Relaxed surfaces of Ag2SiSe3 (P21/c)

Miller indices refer to the conventional cell with roughly a = 6.9 Å, b = 7.0 Å, c = 13.8 Å, beta = 117.9°. A slab's termination, or an adsorbate's site, needn't be the most stable one. Unless it was free, the lattice is the bulk crystal's, which may come from another functional.

A (001) slab (8 Ag, 12 Se and 4 Si atoms), relaxed in r2SCAN:
24
Lattice="6.8646 0 0 0 6.9677 0 0 0 26.3828" pbc="T T F"
Ag 0.001 6.86 8.102
Se 1.926 1.499 8.185
Se 4.954 5.198 8.203
Ag 4.17 0.553 9.166
Se 1.409 4.709 9.875
Si 1.239 2.394 10.124
Si 5.951 4.587 10.125
Se 5.812 2.285 10.485
Ag 2.705 6.064 11.719
Se 2.359 1.72 11.979
Se 5.31 5.63 12.013
Ag 0.28 0.296 13.092
Ag 3.753 3.78 13.291
Se 5.587 2.147 14.369
Se 1.673 5.203 14.404
Ag 1.327 2.58 14.663
Se 5.085 5.769 15.898
Si 4.946 1.104 16.258
Si 2.793 5.878 16.258
Se 2.623 1.225 16.507
Ag 6.726 4.036 17.217
Se 5.942 1.714 18.18
Se 2.106 4.983 18.198
Ag 4.031 3.376 18.281

A (100) slab (16 Ag, 24 Se and 8 Si atoms), relaxed in r2SCAN with the first 20 atoms held:
48
Lattice="6.9677 0 0 0 13.8359 0 0 0 26.376" pbc="T T F"
Se 4.718 4.486 11.097
Si 2.404 4.816 11.12
Se 5.733 11.404 11.097
Si 1.08 11.734 11.12
Ag 3.195 0.965 11.57
Ag 0.289 7.883 11.57
Se 1.724 5.949 12.953
Se 1.76 12.867 12.953
Ag 6.033 5.621 13.107
Ag 4.419 12.539 13.107
Ag 0.935 1.8 13.269
Ag 2.549 8.718 13.269
Se 5.243 1.472 13.423
Se 5.208 8.39 13.423
Ag 3.772 6.456 14.806
Ag 6.679 13.374 14.806
Si 4.564 2.605 15.256
Se 2.249 2.935 15.279
Si 5.888 9.523 15.256
Se 1.235 9.853 15.279
Se 5.183 4.373 7.381
Se 5.269 11.291 7.381
Ag 0.555 5.017 8.029
Ag 2.929 11.935 8.029
Si 4.694 5.731 9.111
Si 5.758 12.649 9.111
Se 4.558 0.688 9.245
Ag 6.248 2.687 9.239
Se 2.395 6.236 9.247
Se 5.894 7.606 9.245
Ag 4.203 9.605 9.239
Se 1.089 13.154 9.247
Se 1.391 2.834 10.787
Se 2.093 9.752 10.787
Se 5.577 4.587 15.589
Se 4.875 11.505 15.589
Se 4.573 1.185 17.129
Ag 0.719 4.734 17.137
Se 2.41 6.733 17.131
Se 5.879 8.103 17.129
Ag 2.765 11.652 17.137
Se 1.074 13.651 17.131
Si 2.274 1.69 17.265
Si 1.21 8.608 17.265
Ag 6.413 2.404 18.347
Ag 4.038 9.322 18.347
Se 1.785 3.048 18.995
Se 1.699 9.966 18.995

A (10-1) slab (16 Ag, 24 Se and 8 Si atoms), relaxed in r2SCAN with the first 22 atoms held:
48
Lattice="6.9677 0 0 0 12.2392 0 0 0 28.0337" pbc="T T F"
Ag 0.935 4.613 11.604
Si 1.08 0.158 11.673
Se 5.733 12.1 11.816
Se 5.243 4.404 11.9
Se 5.604 8.143 12.197
Se 2.12 10.552 12.406
Se 1.76 2.052 12.703
Se 2.249 6.595 12.787
Si 4.564 6.298 12.93
Ag 4.419 1.843 12.999
Ag 0.289 9.277 13.973
Ag 6.679 3.411 14.061
Ag 2.549 10.845 15.035
Si 2.404 6.39 15.103
Se 4.718 6.092 15.247
Se 5.208 10.636 15.331
Se 4.847 2.135 15.628
Se 1.364 4.545 15.836
Se 1.724 8.284 16.133
Se 1.235 0.588 16.217
Si 5.888 0.29 16.361
Ag 6.033 8.075 16.43
Se 4.533 6.364 7.785
Si 2.475 6.361 8.544
Se 5.092 10.486 8.484
Se 4.745 1.959 8.634
Se 1.246 8.161 8.558
Ag 2.478 10.459 8.657
Se 1.504 4.41 8.951
Ag 5.778 4.385 9.025
Se 1.153 0.395 9.35
Si 5.77 0.167 9.472
Ag 5.803 7.695 9.624
Ag 3.158 2.835 10.507
Ag 4.039 9.746 10.835
Ag 2.928 2.942 17.199
Ag 3.809 9.853 17.527
Ag 1.165 4.993 18.41
Si 1.198 0.281 18.562
Se 5.814 0.054 18.683
Ag 1.189 8.303 19.008
Se 5.464 8.278 19.083
Ag 4.489 2.229 19.377
Se 2.223 10.729 19.4
Se 1.875 2.202 19.55
Se 5.722 4.527 19.475
Si 4.492 6.327 19.489
Se 2.435 6.323 20.248
